Relaxed crystal structures

Ag7InAl8S16 (I-4), relaxed in r2SCAN:
{"group": "I-4", "cell": {"a": 8.269, "c": 20.389}, "sites": [["Ag", "2a", 0, 0, 0], ["Ag", "2b", 0, 0, 0.5], ["Ag", "2c", 0, 0.5, 0.25], ["Ag", "8g", 0.2427, 0.2529, 0.1246], ["In", "2d", 0, 0.5, 0.75], ["Al", "4e", 0, 0, 0.2524], ["Al", "4f", 0, 0.5, 0.504], ["Al", "8g", 0.2437, 0.7452, 0.1224], ["S", "8g", 0.0222, 0.2782, 0.4408], ["S", "8g", 0.0234, 0.2708, 0.9358], ["S", "8g", 0.0252, 0.7746, 0.189], ["S", "8g", 0.0248, 0.7943, 0.6772]]}

Ag8Al8SeS15 (C2), relaxed in r2SCAN:
{"group": "C2", "cell": {"a": 11.511, "b": 11.463, "c": 11.842, "beta": 118.88}, "sites": [["Ag", "4c", 0.0612, 0, 0.8749], ["Ag", "4c", 0.0622, 0.7525, 0.3738], ["Ag", "4c", 0.0638, 0.4942, 0.8643], ["Ag", "4c", 0.0648, 0.253, 0.3774], ["Al", "4c", 0.1859, 0.0018, 0.6248], ["Al", "4c", 0.1871, 0.2514, 0.1249], ["Al", "4c", 0.1872, 0.503, 0.6231], ["Al", "4c", 0.1933, 0.7522, 0.129], ["Se", "2a", 0, 0.6408, 0], ["S", "2a", 0, 0.1498, 0], ["S", "2b", 0, 0.4011, 0.5], ["S", "2b", 0, 0.8993, 0.5], ["S", "4c", 0.1431, 0.1267, 0.7477], ["S", "4c", 0.1483, 0.628, 0.7479], ["S", "4c", 0.1503, 0.8775, 0.2514], ["S", "4c", 0.1508, 0.376, 0.252], ["S", "4c", 0.2493, 0.6043, 0.4978], ["S", "4c", 0.2494, 0.8536, 0.9992]]}

Ag8InAl7S16 (I-4), relaxed in r2SCAN:
{"group": "I-4", "cell": {"a": 8.13, "c": 20.912}, "sites": [["Ag", "4e", 0, 0, 0.2455], ["Ag", "4f", 0, 0.5, 0.0029], ["Ag", "8g", 0.2418, 0.2502, 0.3723], ["In", "2a", 0, 0, 0], ["Al", "2b", 0, 0, 0.5], ["Al", "2c", 0, 0.5, 0.25], ["Al", "2d", 0, 0.5, 0.75], ["Al", "8g", 0.2435, 0.2485, 0.627], ["S", "8g", 0.0203, 0.2689, 0.6904], ["S", "8g", 0.0197, 0.7551, 0.9314], ["S", "8g", 0.0252, 0.7744, 0.4373], ["S", "8g", 0.026, 0.2757, 0.187]]}

Ag8Al8PoS15 (C2), relaxed in r2SCAN:
{"group": "C2", "cell": {"a": 11.647, "b": 11.478, "c": 11.889, "beta": 118.63}, "sites": [["Ag", "4c", 0.0593, 0, 0.8745], ["Ag", "4c", 0.06, 0.7579, 0.3696], ["Ag", "4c", 0.0633, 0.4809, 0.8404], ["Ag", "4c", 0.0688, 0.2602, 0.3817], ["Al", "4c", 0.1821, 0.0063, 0.6239], ["Al", "4c", 0.1865, 0.2542, 0.124], ["Al", "4c", 0.1869, 0.5102, 0.6191], ["Al", "4c", 0.2047, 0.7577, 0.1376], ["Po", "2a", 0, 0.6244, 0], ["S", "2a", 0, 0.154, 0], ["S", "2b", 0, 0.4091, 0.5], ["S", "2b", 0, 0.9025, 0.5], ["S", "4c", 0.1331, 0.1312, 0.7422], ["S", "4c", 0.1493, 0.6337, 0.745], ["S", "4c", 0.1552, 0.8837, 0.2548], ["S", "4c", 0.1583, 0.3777, 0.2567], ["S", "4c", 0.2477, 0.61, 0.4929], ["S", "4c", 0.2495, 0.8571, 0.9992]]}

NaAg7Al8S16 (I-4), no spin, relaxed in r2SCAN:
{"group": "I-4", "cell": {"a": 8.162, "c": 20.521}, "sites": [["Ag", "2a", 0, 0, 0], ["Ag", "2b", 0, 0, 0.5], ["Ag", "2c", 0, 0.5, 0.25], ["Ag", "8g", 0.2498, 0.2517, 0.1251], ["Na", "2d", 0, 0.5, 0.75], ["Al", "4e", 0, 0, 0.2506], ["Al", "4f", 0, 0.5, 0.5015], ["Al", "8g", 0.2478, 0.7474, 0.1243], ["S", "8g", 0.0222, 0.2745, 0.4387], ["S", "8g", 0.0233, 0.2722, 0.9367], ["S", "8g", 0.0227, 0.7733, 0.1876], ["S", "8g", 0.0247, 0.7787, 0.6854]]}

Ag8Al8OS15 (C2), relaxed in r2SCAN:
{"group": "C2", "cell": {"a": 11.348, "b": 11.487, "c": 11.563, "beta": 118.63}, "sites": [["Ag", "4c", 0.1823, 0, 0.1169], ["Ag", "4c", 0.1873, 0.2509, 0.6197], ["Ag", "4c", 0.1877, 0.7578, 0.6367], ["Ag", "4c", 0.1945, 0.4948, 0.1293], ["Al", "4c", 0.0525, 0.7568, 0.8943], ["Al", "4c", 0.0586, 0.5071, 0.3701], ["Al", "4c", 0.0653, 0.2528, 0.8758], ["Al", "4c", 0.0667, 0.0013, 0.3742], ["O", "2a", 0, 0.8183, 0], ["S", "2a", 0, 0.356, 0], ["S", "2b", 0, 0.1019, 0.5], ["S", "2b", 0, 0.6107, 0.5], ["S", "4c", 0.092, 0.8765, 0.7605], ["S", "4c", 0.1029, 0.1272, 0.2447], ["S", "4c", 0.1037, 0.6285, 0.2442], ["S", "4c", 0.1077, 0.3793, 0.7513], ["S", "4c", 0.2456, 0.4013, 0.4928], ["S", "4c", 0.2461, 0.6533, 0.0018]]}

Ag8Al8OS15 (C2), no spin, relaxed in r2SCAN:
{"group": "C2", "cell": {"a": 11.422, "b": 11.488, "c": 11.737, "beta": 119.88}, "sites": [["Ag", "4c", 0.0619, 0, 0.867], ["Ag", "4c", 0.0682, 0.7454, 0.38], ["Ag", "4c", 0.0697, 0.475, 0.8616], ["Ag", "4c", 0.0504, 0.2357, 0.3637], ["Al", "4c", 0.1915, -0.0065, 0.6261], ["Al", "4c", 0.1897, 0.24, 0.1241], ["Al", "4c", 0.1885, 0.4874, 0.6274], ["Al", "4c", 0.157, 0.7368, 0.1048], ["O", "2a", 0, 0.6789, 0], ["S", "2a", 0, 0.1379, 0], ["S", "2b", 0, 0.3837, 0.5], ["S", "2b", 0, 0.8931, 0.5], ["S", "4c", 0.1685, 0.1181, 0.761], ["S", "4c", 0.143, 0.6157, 0.7473], ["S", "4c", 0.1425, 0.8661, 0.2449], ["S", "4c", 0.1462, 0.3643, 0.2478], ["S", "4c", 0.2521, 0.5931, 0.505], ["S", "4c", 0.2397, 0.8394, 0.9941]]}

Ag8GaAl7S16 (I-4), relaxed in r2SCAN:
{"group": "I-4", "cell": {"a": 8.105, "c": 20.685}, "sites": [["Ag", "4e", 0, 0, 0.2498], ["Ag", "4f", 0, 0.5, 0.0001], ["Ag", "8g", 0.2473, 0.2493, 0.6257], ["Ga", "2a", 0, 0, 0], ["Al", "2b", 0, 0, 0.5], ["Al", "2c", 0, 0.5, 0.25], ["Al", "2d", 0, 0.5, 0.75], ["Al", "8g", 0.2495, 0.7502, 0.125], ["S", "8g", 0.0205, 0.7704, 0.0635], ["S", "8g", 0.0228, 0.273, 0.8125], ["S", "8g", 0.0235, 0.2727, 0.3123], ["S", "8g", 0.0238, 0.7728, 0.5624]]}

LiAg7Al8S16 (I-4), relaxed in r2SCAN:
{"group": "I-4", "cell": {"a": 8.075, "c": 20.634}, "sites": [["Li", "2a", 0, 0, 0], ["Ag", "2b", 0, 0, 0.5], ["Ag", "2c", 0, 0.5, 0.25], ["Ag", "2d", 0, 0.5, 0.75], ["Ag", "8g", 0.2434, 0.2498, 0.1238], ["Al", "4e", 0, 0, 0.2508], ["Al", "4f", 0, 0.5, 0.5004], ["Al", "8g", 0.2495, 0.7503, 0.1244], ["S", "8g", 0.0207, 0.7275, 0.5632], ["S", "8g", 0.0221, 0.2283, 0.3133], ["S", "8g", 0.0228, 0.2267, 0.8123], ["S", "8g", 0.0255, 0.7335, 0.0591]]}

TlAg7Al8S16 (I-4), relaxed in r2SCAN:
{"group": "I-4", "cell": {"a": 8.278, "c": 20.368}, "sites": [["Tl", "2a", 0, 0, 0], ["Ag", "2b", 0, 0, 0.5], ["Ag", "2c", 0, 0.5, 0.25], ["Ag", "2d", 0, 0.5, 0.75], ["Ag", "8g", 0.2405, 0.2463, 0.3741], ["Al", "4e", 0, 0, 0.2457], ["Al", "4f", 0, 0.5, 0.5029], ["Al", "8g", 0.2437, 0.7548, 0.3724], ["S", "8g", 0.0227, 0.2213, 0.6912], ["S", "8g", 0.0232, 0.2293, 0.1856], ["S", "8g", 0.0238, 0.7039, 0.926], ["S", "8g", 0.0258, 0.7251, 0.4393]]}

Ag8Al8TeS15 (C2), relaxed in r2SCAN:
{"group": "C2", "cell": {"a": 11.596, "b": 11.482, "c": 11.875, "beta": 118.59}, "sites": [["Ag", "4c", 0.06, 0, 0.3708], ["Ag", "4c", 0.0598, 0.2426, 0.8758], ["Ag", "4c", 0.0619, 0.7326, 0.8517], ["Ag", "4c", 0.0676, 0.5009, 0.3819], ["Al", "4c", 0.1836, 0.2483, 0.6244], ["Al", "4c", 0.1864, 0.4973, 0.1246], ["Al", "4c", 0.1866, 0.7523, 0.62], ["Al", "4c", 0.2043, 0.0012, 0.1368], ["Te", "2a", 0, 0.8775, 0], ["S", "2a", 0, 0.3965, 0], ["S", "2b", 0, 0.1456, 0.5], ["S", "2b", 0, 0.6509, 0.5], ["S", "4c", 0.1356, 0.3728, 0.744], ["S", "4c", 0.1493, 0.8758, 0.7464], ["S", "4c", 0.1545, 0.1258, 0.2546], ["S", "4c", 0.1557, 0.6204, 0.2562], ["S", "4c", 0.2477, 0.8522, 0.4937], ["S", "4c", 0.2489, 0.6006, 0.0003]]}

TlAg7Al8S16 (P1), no spin, relaxed in r2SCAN:
{"group": "P1", "cell": {"a": 8.256, "b": 8.249, "c": 11.811, "alpha": 69.96, "beta": 68.21, "gamma": 90.22}, "sites": [["Tl", "1a", 1.0427, 0.0345, 0], ["Ag", "1a", 0.5051, 0.5106, 0.0005], ["Ag", "1a", 0.7541, 0.2538, 0.4981], ["Ag", "1a", 0.2474, 0.7595, 0.4999], ["Ag", "1a", 0.8773, 0.8676, 0.7489], ["Ag", "1a", 0.3886, 0.3757, 0.7495], ["Ag", "1a", 0.6223, 0.108, 0.2482], ["Ag", "1a", 0.1279, 0.5876, 0.253], ["Al", "1a", 0.7479, 0.7548, 0.4917], ["Al", "1a", 0.247, 0.2503, 0.5082], ["Al", "1a", 0.5045, 0.9921, 0.0064], ["Al", "1a", -0.0035, 0.5031, 0.9948], ["Al", "1a", 0.8644, 0.3846, 0.7429], ["Al", "1a", 0.3762, 0.8735, 0.748], ["Al", "1a", 0.129, 0.1213, 0.2562], ["Al", "1a", 0.6214, 0.6149, 0.252], ["S", "1a", 0.3315, 0.5357, 0.3829], ["S", "1a", 0.2887, 0.0942, 0.3795], ["S", "1a", 0.9049, 0.6699, 0.6156], ["S", "1a", 0.459, 0.7122, 0.621], ["S", "1a", 0.8344, 0.0432, 0.3708], ["S", "1a", 0.7896, 0.5862, 0.3695], ["S", "1a", 0.4127, 0.1624, 0.6282], ["S", "1a", 0.953, 0.2075, 0.6288], ["S", "1a", 0.0852, 0.7878, 0.8708], ["S", "1a", 0.0498, 0.3932, 0.8384], ["S", "1a", 0.6703, 0.8996, 0.123], ["S", "1a", 0.2371, 0.9225, 0.1692], ["S", "1a", 0.5787, 0.2836, 0.8834], ["S", "1a", 0.535, 0.8384, 0.8741], ["S", "1a", 0.1647, 0.4016, 0.1142], ["S", "1a", 0.7068, 0.4489, 0.1277]]}
